Relaxed surfaces of AlPt8 (C2/m)

Miller indices refer to the conventional cell with roughly a = 11.8 Å, b = 3.9 Å, c = 6.2 Å, beta = 108.4°. A slab's termination, or an adsorbate's site, needn't be the most stable one. Unless it was free, the lattice is the bulk crystal's, which may come from another functional.

A (311) slab (5 Al and 40 Pt atoms), relaxed in r2SCAN:
45
Lattice="7.3597 0 0 -1.55 8.1449 0 0 0 23.3584" pbc="T T F"
Pt 1.524 0.234 7.123
Pt 1.019 3.095 7.134
Pt 5.229 6.659 7.126
Pt 2.602 7.502 7.122
Pt 6.321 1.185 7.183
Pt 3.627 2.115 7.219
Pt 5.792 3.938 7.202
Pt 3.15 4.841 7.181
Al 0.551 5.729 7.267
Al 0.009 0.003 9.307
Pt 2.024 1.765 9.421
Pt 1.568 4.512 9.444
Pt -1.011 5.527 9.365
Pt 1.088 7.26 9.406
Pt 4.716 0.908 9.452
Pt 6.789 2.651 9.464
Pt 4.227 3.622 9.527
Pt 3.756 6.349 9.47
Pt 0.548 1.528 11.637
Pt -0.048 4.216 11.632
Pt -0.501 6.957 11.627
Pt 4.305 7.917 11.594
Pt 3.249 0.629 11.726
Al 5.281 2.422 11.679
Pt 2.654 3.317 11.722
Pt 2.152 6.032 11.731
Pt 4.706 5.072 11.765
Pt 6.334 1.222 13.832
Pt 1.634 0.332 13.915
Pt 3.772 2.194 13.894
Pt 1.178 3.08 13.938
Pt 5.845 3.937 13.906
Pt 5.256 6.64 13.888
Pt 0.563 5.729 13.952
Pt 2.663 7.463 13.994
Al 3.193 4.841 14.051
Pt -0.425 2.73 16.14
Al 1.101 7.26 16.092
Pt 0.052 0.003 16.178
Pt 4.769 0.906 16.156
Pt 2.182 1.749 16.224
Pt 4.241 3.659 16.175
Pt 1.678 4.611 16.235
Pt -0.95 5.487 16.236
Pt 3.783 6.331 16.232

A (31-2) slab (5 Al and 40 Pt atoms), relaxed in r2SCAN:
45
Lattice="7.3429 0 0 -1.5384 8.1471 0 0 0 23.4289" pbc="T T F"
Pt 5.275 2.502 7.121
Pt 3.245 0.615 7.172
Pt 0.527 1.502 7.195
Pt 2.659 3.339 7.22
Pt 0.054 4.242 7.22
Pt 2.194 6.037 7.207
Pt -0.425 7.002 7.165
Pt 4.329 7.819 7.199
Al 4.762 5.121 7.298
Al 0.007 0.009 9.345
Pt 4.274 3.634 9.423
Pt -1.037 5.519 9.369
Pt 4.734 0.901 9.476
Pt 2.085 1.812 9.492
Pt -0.487 2.644 9.507
Pt 1.567 4.498 9.546
Pt 3.713 6.345 9.467
Pt 1.079 7.252 9.518
Pt 5.307 6.674 11.608
Pt 1.508 0.362 11.655
Pt 6.275 1.192 11.701
Al 1.042 3.014 11.714
Pt 5.799 3.926 11.674
Pt 3.152 4.836 11.728
Pt 3.628 2.102 11.754
Pt 0.576 5.666 11.774
Pt 2.581 7.501 11.821
Pt 0.517 1.529 13.883
Pt 2.571 3.384 13.922
Pt -0.001 4.216 13.937
Pt -0.534 6.923 13.911
Pt 5.153 2.394 14.006
Pt 4.693 5.127 13.953
Pt 4.176 7.829 13.962
Pt 3.121 0.509 14.06
Al 2.077 6.019 14.084
Al 4.665 0.907 16.131
Pt 2.029 1.786 16.209
Pt 6.768 2.689 16.209
Pt 1.556 4.526 16.234
Pt 3.559 6.356 16.23
Pt 5.694 8.138 16.222
Pt 4.151 3.526 16.308
Pt 6.182 5.413 16.257
Pt 0.97 7.172 16.263

A (100) slab (3 Al and 24 Pt atoms), relaxed in r2SCAN:
27
Lattice="3.9116 0 0 0 6.2341 0 0 0 30.2483" pbc="T T F"
Pt 0 1.158 7.354
Pt 1.956 5.681 7.87
Pt 0 3.876 8.343
Pt 1.956 2.041 8.873
Al 0 6.212 9.586
Pt 1.956 4.353 10.213
Pt 0 2.394 10.786
Pt 1.956 0.589 11.298
Pt 0 5.014 12.025
Pt 1.956 3.076 12.684
Pt 0 1.288 13.358
Pt 1.956 5.676 13.879
Pt 0 3.731 14.525
Al 1.956 1.852 15.124
Pt 0 6.206 15.723
Pt 1.956 4.261 16.369
Pt 0 2.416 16.891
Pt 1.956 0.627 17.564
Pt 0 4.923 18.223
Pt 1.956 3.115 18.951
Pt 0 1.309 19.462
Pt 1.956 5.584 20.035
Al 0 3.725 20.662
Pt 1.956 1.662 21.375
Pt 0 6.061 21.905
Pt 1.956 4.256 22.378
Pt 0 2.545 22.895

A (310) slab (4 Al and 32 Pt atoms), relaxed in r2SCAN:
36
Lattice="6.2341 0 0 1.8517 8.0817 0 0 0 24.1027" pbc="T T F"
Pt 3.533 0.687 7.276
Pt 4.101 3.289 7.254
Pt 4.841 6.011 7.299
Pt 2.363 5.145 8.031
Pt 3.018 7.828 7.96
Al 1.84 2.427 8.118
Pt 5.681 1.583 8.743
Pt 6.242 4.241 8.795
Pt 6.863 6.976 8.867
Pt 3.1 0.707 9.884
Pt 3.767 3.422 9.862
Pt 4.29 6.082 9.884
Pt 1.261 2.618 10.62
Al 1.827 5.255 10.635
Pt 2.403 7.9 10.744
Pt 5.016 1.682 11.644
Pt 5.714 4.384 11.614
Pt 6.237 7.08 11.637
Pt 2.372 0.858 12.489
Pt 3.069 3.56 12.459
Pt 3.7 6.244 12.465
Pt 1.3 5.423 13.358
Pt 6.825 2.624 13.483
Al 1.877 8.068 13.468
Pt 4.319 1.82 14.24
Pt 4.986 4.535 14.219
Pt 5.647 7.242 14.219
Pt 3.075 6.348 15.235
Pt 1.844 1.001 15.308
Pt 2.405 3.659 15.359
Al 6.246 2.815 15.985
Pt 5.723 0.096 16.071
Pt 6.92 5.495 16.142
Pt 3.984 1.953 16.849
Pt 4.553 4.555 16.827
Pt 5.096 7.312 16.803

A (311) slab with H added as an adsorbate (4 Al, 1 H and 32 Pt atoms), relaxed in RPBE with the first 18 atoms held:
37
Lattice="7.4588 0 0 -1.5845 8.2506 0 0 0 21.1882" pbc="T T F"
Pt 1.55 0.234 5.867
Pt 6.419 1.198 5.947
Pt 1.031 3.122 5.893
Pt 3.192 4.89 5.917
Pt 5.302 6.739 5.874
Pt 2.642 7.595 5.851
Pt 3.683 2.136 5.978
Pt 5.866 3.971 5.962
Al 0.571 5.794 6.015
Al 0.013 0.002 8.114
Pt -1.02 5.58 8.122
Pt 1.097 7.355 8.139
Pt 4.805 0.914 8.218
Pt 2.038 1.782 8.199
Pt 1.588 4.566 8.212
Pt 3.813 6.429 8.221
Pt 6.875 2.696 8.281
Pt 4.271 3.658 8.321
Pt -0.49 7.041 10.374
Pt 4.363 8.001 10.403
Pt 3.331 0.674 10.504
Pt 0.554 1.537 10.472
Pt 2.686 3.336 10.547
Pt -0.041 4.266 10.488
Pt 2.187 6.13 10.468
Al 5.345 2.456 10.622
Pt 4.805 5.108 10.572
Al 3.193 4.899 12.645
Pt 1.688 0.311 12.711
Pt 5.369 6.709 12.728
Pt 6.436 1.201 12.751
Pt 1.173 3.102 12.839
Pt 0.569 5.792 12.765
Pt 2.746 7.535 12.793
Pt 3.822 2.153 12.917
Pt 5.95 3.941 12.895
H 4.869 3.009 14.003

A (311) slab with H added as an adsorbate (4 Al, 1 H and 32 Pt atoms), relaxed in RPBE with the first 18 atoms held:
37
Lattice="7.4588 0 0 -1.5845 8.2506 0 0 0 21.1882" pbc="T T F"
Pt 1.55 0.234 5.867
Pt 6.419 1.198 5.947
Pt 1.031 3.122 5.893
Pt 3.192 4.89 5.917
Pt 5.302 6.739 5.874
Pt 2.642 7.595 5.851
Pt 3.683 2.136 5.978
Pt 5.866 3.971 5.962
Al 0.571 5.794 6.015
Al 0.013 0.002 8.114
Pt -1.02 5.58 8.122
Pt 1.097 7.355 8.139
Pt 4.805 0.914 8.218
Pt 2.038 1.782 8.199
Pt 1.588 4.566 8.212
Pt 3.813 6.429 8.221
Pt 6.875 2.696 8.281
Pt 4.271 3.658 8.321
Pt -0.497 7.049 10.387
Pt 4.345 8.01 10.416
Pt 3.312 0.672 10.502
Pt 0.551 1.539 10.473
Pt 2.68 3.353 10.545
Pt -0.028 4.284 10.475
Pt 2.183 6.144 10.488
Al 5.343 2.455 10.576
Pt 4.8 5.131 10.559
Al 3.234 4.901 12.669
Pt 5.365 6.719 12.731
Pt 1.649 0.357 12.752
Pt 6.407 1.256 12.75
Pt 3.823 2.244 12.828
Pt 1.141 3.096 12.833
Pt 5.939 3.965 12.81
Pt 0.593 5.774 12.809
Pt 2.788 7.602 12.846
H 1.155 7.338 13.64

A (311) slab with OH added as an adsorbate (4 Al, 1 H, 1 O and 32 Pt atoms), relaxed in RPBE with the first 18 atoms held:
38
Lattice="7.4588 0 0 -1.5845 8.2506 0 0 0 21.1882" pbc="T T F"
Pt 1.55 0.234 5.867
Pt 6.419 1.198 5.947
Pt 1.031 3.122 5.893
Pt 3.192 4.89 5.917
Pt 5.302 6.739 5.874
Pt 2.642 7.595 5.851
Pt 3.683 2.136 5.978
Pt 5.866 3.971 5.962
Al 0.571 5.794 6.015
Al 0.013 0.002 8.114
Pt -1.02 5.58 8.122
Pt 1.097 7.355 8.139
Pt 4.805 0.914 8.218
Pt 2.038 1.782 8.199
Pt 1.588 4.566 8.212
Pt 3.813 6.429 8.221
Pt 6.875 2.696 8.281
Pt 4.271 3.658 8.321
Pt -0.496 7.048 10.36
Pt 4.361 8.016 10.392
Pt 3.307 0.675 10.466
Pt 0.559 1.55 10.46
Pt -0.036 4.288 10.452
Pt 2.199 6.135 10.488
Al 5.342 2.465 10.561
Pt 2.684 3.377 10.571
Pt 4.766 5.13 10.611
Pt 1.698 0.322 12.706
Pt 6.434 1.25 12.734
Pt 0.604 5.814 12.739
Pt 5.401 6.769 12.7
Pt 3.842 2.184 12.778
Pt 1.156 3.097 12.815
Pt 5.963 3.949 12.774
Pt 2.764 7.606 12.76
Al 3.192 4.915 13.146
O 3.44 4.825 14.88
H 3.52 5.63 15.411

A (311) slab (4 Al and 32 Pt atoms), relaxed in RPBE with the first 18 atoms held:
36
Lattice="7.4588 0 0 -1.5845 8.2506 0 0 0 21.1882" pbc="T T F"
Pt 1.55 0.234 5.867
Pt 6.419 1.198 5.947
Pt 1.031 3.122 5.893
Pt 3.192 4.89 5.917
Pt 5.302 6.739 5.874
Pt 2.642 7.595 5.851
Pt 3.683 2.136 5.978
Pt 5.866 3.971 5.962
Al 0.571 5.794 6.015
Al 0.013 0.002 8.114
Pt -1.02 5.58 8.122
Pt 1.097 7.355 8.139
Pt 4.805 0.914 8.218
Pt 2.038 1.782 8.199
Pt 1.588 4.566 8.212
Pt 3.813 6.429 8.221
Pt 6.875 2.696 8.281
Pt 4.271 3.658 8.321
Pt -0.497 7.049 10.376
Pt 4.358 8.014 10.407
Pt 3.317 0.674 10.492
Pt 0.551 1.545 10.472
Pt 2.676 3.354 10.549
Pt -0.038 4.281 10.473
Pt 2.185 6.142 10.479
Al 5.341 2.457 10.582
Pt 4.794 5.132 10.567
Pt 1.672 0.32 12.715
Pt 6.4 1.254 12.747
Al 3.208 4.909 12.677
Pt 5.367 6.736 12.732
Pt 3.807 2.212 12.83
Pt 1.138 3.106 12.84
Pt 5.924 3.962 12.812
Pt 0.586 5.814 12.773
Pt 2.744 7.584 12.799

A (31-2) slab with H added as an adsorbate (4 Al, 1 H and 32 Pt atoms), relaxed in RPBE with the first 18 atoms held:
37
Lattice="7.4387 0 0 -1.5477 8.2576 0 0 0 21.2463" pbc="T T F"
Pt 3.26 0.612 5.921
Pt 5.341 2.519 5.851
Pt 2.215 6.103 5.943
Pt -0.447 7.072 5.919
Pt 0.534 1.501 5.956
Pt 2.69 3.376 5.967
Pt 0.047 4.293 5.967
Al 4.828 5.191 6.045
Pt 4.387 7.917 5.954
Al 0.004 0.011 8.168
Pt 4.804 0.922 8.215
Pt 4.33 3.688 8.167
Pt 6.378 5.591 8.165
Pt 3.753 6.436 8.229
Pt 2.108 1.837 8.281
Pt -0.488 2.693 8.259
Pt 1.591 4.558 8.32
Pt 1.079 7.35 8.279
Pt 5.347 6.768 10.432
Pt 1.531 0.371 10.503
Pt 6.373 1.234 10.475
Pt 3.672 2.136 10.546
Pt 5.855 3.973 10.471
Pt 3.184 4.894 10.517
Al 1.044 3.059 10.571
Pt 0.555 5.74 10.584
Pt 2.603 7.646 10.578
Al 2.101 6.142 12.694
Pt 0.489 1.588 12.787
Pt 5.226 2.472 12.825
Pt 2.543 3.441 12.789
Pt -0.062 4.274 12.83
Pt 4.719 5.233 12.808
Pt -0.567 7.047 12.786
Pt 4.216 7.951 12.78
Pt 3.117 0.57 12.992
H 3.028 0.557 14.548

A (31-2) slab with H added as an adsorbate (4 Al, 1 H and 32 Pt atoms), relaxed in RPBE with the first 18 atoms held:
37
Lattice="7.4387 0 0 -1.5477 8.2576 0 0 0 21.2463" pbc="T T F"
Pt 3.26 0.612 5.921
Pt 5.341 2.519 5.851
Pt 2.215 6.103 5.943
Pt -0.447 7.072 5.919
Pt 0.534 1.501 5.956
Pt 2.69 3.376 5.967
Pt 0.047 4.293 5.967
Al 4.828 5.191 6.045
Pt 4.387 7.917 5.954
Al 0.004 0.011 8.168
Pt 4.804 0.922 8.215
Pt 4.33 3.688 8.167
Pt 6.378 5.591 8.165
Pt 3.753 6.436 8.229
Pt 2.108 1.837 8.281
Pt -0.488 2.693 8.259
Pt 1.591 4.558 8.32
Pt 1.079 7.35 8.279
Pt 5.346 6.756 10.44
Pt 1.547 0.364 10.497
Pt 6.38 1.216 10.474
Pt 3.684 2.135 10.547
Pt 5.863 3.953 10.476
Pt 3.192 4.883 10.514
Al 1.05 3.048 10.574
Pt 0.562 5.729 10.577
Pt 2.619 7.634 10.582
Al 2.105 6.115 12.699
Pt 0.521 1.565 12.792
Pt 2.542 3.428 12.793
Pt -0.048 4.25 12.829
Pt 4.736 5.196 12.806
Pt -0.553 7.017 12.783
Pt 4.253 7.892 12.822
Pt 3.096 0.522 12.942
Pt 5.252 2.471 12.863
H 4.719 0.933 13.717

A (31-2) slab with H added as an adsorbate (4 Al, 1 H and 32 Pt atoms), relaxed in RPBE with the first 18 atoms held:
37
Lattice="7.4387 0 0 -1.5477 8.2576 0 0 0 21.2463" pbc="T T F"
Pt 3.26 0.612 5.921
Pt 5.341 2.519 5.851
Pt 2.215 6.103 5.943
Pt -0.447 7.072 5.919
Pt 0.534 1.501 5.956
Pt 2.69 3.376 5.967
Pt 0.047 4.293 5.967
Al 4.828 5.191 6.045
Pt 4.387 7.917 5.954
Al 0.004 0.011 8.168
Pt 4.804 0.922 8.215
Pt 4.33 3.688 8.167
Pt 6.378 5.591 8.165
Pt 3.753 6.436 8.229
Pt 2.108 1.837 8.281
Pt -0.488 2.693 8.259
Pt 1.591 4.558 8.32
Pt 1.079 7.35 8.279
Pt 1.529 0.363 10.492
Pt 6.37 1.225 10.47
Pt 3.667 2.128 10.547
Pt 5.857 3.968 10.472
Pt 3.186 4.884 10.514
Pt 5.355 6.758 10.452
Al 1.045 3.059 10.569
Pt 0.553 5.742 10.583
Pt 2.608 7.64 10.578
Al 2.127 6.128 12.669
Pt 0.482 1.613 12.771
Pt 5.222 2.458 12.824
Pt 2.554 3.44 12.801
Pt -0.053 4.278 12.829
Pt 4.734 5.231 12.807
Pt 4.21 7.945 12.787
Pt -0.567 7.046 12.854
Pt 3.121 0.611 12.976
H 0.514 7.964 13.98

A (31-2) slab with OH added as an adsorbate (4 Al, 1 H, 1 O and 32 Pt atoms), relaxed in RPBE with the first 18 atoms held:
38
Lattice="7.4387 0 0 -1.5477 8.2576 0 0 0 21.2463" pbc="T T F"
Pt 3.26 0.612 5.921
Pt 5.341 2.519 5.851
Pt 2.215 6.103 5.943
Pt -0.447 7.072 5.919
Pt 0.534 1.501 5.956
Pt 2.69 3.376 5.967
Pt 0.047 4.293 5.967
Al 4.828 5.191 6.045
Pt 4.387 7.917 5.954
Al 0.004 0.011 8.168
Pt 4.804 0.922 8.215
Pt 4.33 3.688 8.167
Pt 6.378 5.591 8.165
Pt 3.753 6.436 8.229
Pt 2.108 1.837 8.281
Pt -0.488 2.693 8.259
Pt 1.591 4.558 8.32
Pt 1.079 7.35 8.279
Pt 5.348 6.746 10.416
Pt 1.534 0.353 10.471
Pt 6.374 1.209 10.455
Pt 3.697 2.121 10.509
Pt 5.869 3.963 10.454
Pt 3.186 4.881 10.528
Al 1.043 3.042 10.558
Pt 0.587 5.716 10.624
Pt 2.6 7.59 10.611
Pt 2.535 3.355 12.736
Pt -0.569 7.027 12.747
Pt 0.486 1.538 12.783
Pt 5.213 2.425 12.816
Pt -0.078 4.206 12.8
Pt 4.729 5.19 12.767
Pt 4.235 7.933 12.764
Pt 3.114 0.567 12.862
Al 2.106 6.149 13.12
O 2.074 5.917 14.861
H 1.686 6.594 15.436

A (31-2) slab (4 Al and 32 Pt atoms), relaxed in RPBE with the first 18 atoms held:
36
Lattice="7.4387 0 0 -1.5477 8.2576 0 0 0 21.2463" pbc="T T F"
Pt 3.26 0.612 5.921
Pt 5.341 2.519 5.851
Pt 2.215 6.103 5.943
Pt -0.447 7.072 5.919
Pt 0.534 1.501 5.956
Pt 2.69 3.376 5.967
Pt 0.047 4.293 5.967
Al 4.828 5.191 6.045
Pt 4.387 7.917 5.954
Al 0.004 0.011 8.168
Pt 4.804 0.922 8.215
Pt 4.33 3.688 8.167
Pt 6.378 5.591 8.165
Pt 3.753 6.436 8.229
Pt 2.108 1.837 8.281
Pt -0.488 2.693 8.259
Pt 1.591 4.558 8.32
Pt 1.079 7.35 8.279
Pt 5.351 6.752 10.435
Pt 1.539 0.358 10.488
Pt 6.381 1.22 10.47
Pt 3.683 2.133 10.535
Pt 5.862 3.963 10.474
Pt 3.19 4.878 10.521
Al 1.049 3.044 10.579
Pt 0.564 5.721 10.583
Pt 2.617 7.625 10.577
Al 2.112 6.123 12.699
Pt 0.513 1.556 12.793
Pt 5.233 2.442 12.827
Pt 2.556 3.392 12.797
Pt -0.048 4.242 12.828
Pt 4.722 5.21 12.809
Pt -0.536 7.02 12.781
Pt 4.246 7.938 12.783
Pt 3.144 0.545 12.896
